Relaxed crystal structures

Ti4SnN3 (P63/mmc), relaxed in r2SCAN:
{"group": "P6_3/mmc", "cell": {"a": 3.043, "c": 23.563}, "sites": [["Sn", "2c", "1/3", "2/3", 0.25], ["Ti", "4e", 0, 0, 0.1506], ["Ti", "4f", "1/3", "2/3", 0.0526], ["N", "2a", 0, 0, 0], ["N", "4f", "1/3", "2/3", 0.6031]]}

ZnTi2V2N3 (P63/mmc), relaxed in r2SCAN:
{"group": "P6_3/mmc", "cell": {"a": 2.945, "c": 22.719}, "sites": [["Zn", "2c", "1/3", "2/3", 0.25], ["V", "4e", 0, 0, 0.1555], ["Ti", "4f", "1/3", "2/3", 0.0561], ["N", "2a", 0, 0, 0], ["N", "4f", "1/3", "2/3", 0.6089]]}

ZnTi4N3 (P63/mmc), relaxed in PBEsol:
{"group": "P6_3/mmc", "cell": {"a": 2.973, "c": 22.986}, "sites": [["Zn", "2c", "1/3", "2/3", 0.25], ["Ti", "4e", 0, 0, 0.1544], ["Ti", "4f", "1/3", "2/3", 0.0539], ["N", "2a", 0, 0, 0], ["N", "4f", "1/3", "2/3", 0.6067]]}
